Relaxed crystal structures

Ag2MnPdF6 (P4/mmm), relaxed in r2SCAN+U:
{"group": "P4/mmm", "cell": {"a": 4.173, "c": 8.309}, "sites": [["Ag", "2h", 0.5, 0.5, 0.2527], ["Mn", "1a", 0, 0, 0], ["Pd", "1b", 0, 0, 0.5], ["F", "2f", 0, 0.5, 0], ["F", "2e", 0, 0.5, 0.5], ["F", "2g", 0, 0, 0.2428]]}

Tl2MnPdF6 (P4/mmm), relaxed in HSE06:
{"group": "P4/mmm", "cell": {"a": 4.311, "c": 8.584}, "sites": [["Tl", "2h", 0.5, 0.5, 0.2503], ["Mn", "1a", 0, 0, 0], ["Pd", "1b", 0, 0, 0.5], ["F", "2f", 0, 0.5, 0], ["F", "2e", 0, 0.5, 0.5], ["F", "2g", 0, 0, 0.244]]}
